Relaxed crystal structures

Os15Cu (P-6m2), no spin, relaxed in r2SCAN:
{"group": "P-6m2", "cell": {"a": 5.464, "c": 8.616}, "sites": [["Cu", "1a", 0, 0, 0], ["Os", "1b", 0, 0, 0.5], ["Os", "3j", 0.5002, 0.4998, 0], ["Os", "3k", 0.4995, 0.5005, 0.5], ["Os", "2i", "2/3", "1/3", 0.2497], ["Os", "6n", 0.1648, 0.8352, 0.2515]]}

RuOs (Pmma), relaxed in PBEsol:
{"group": "Pmma", "cell": {"a": 4.28, "b": 2.706, "c": 4.696}, "sites": [["Ru", "2e", 0.25, 0, 0.1666], ["Os", "2f", 0.25, 0.5, 0.6657]]}

RuB (Pmma), relaxed in r2SCAN:
{"group": "Pmma", "cell": {"a": 2.897, "b": 2.93, "c": 4.817}, "sites": [["Ru", "2e", 0.25, 0, 0.2409], ["B", "2f", 0.25, 0.5, 0.6119]]}

CsRb (Pmma), relaxed in r2SCAN:
{"group": "Pmma", "cell": {"a": 8.622, "b": 5.82, "c": 8.605}, "sites": [["Rb", "2e", 0.25, 0, 0.2448], ["Cs", "2f", 0.25, 0.5, 0.7457]]}
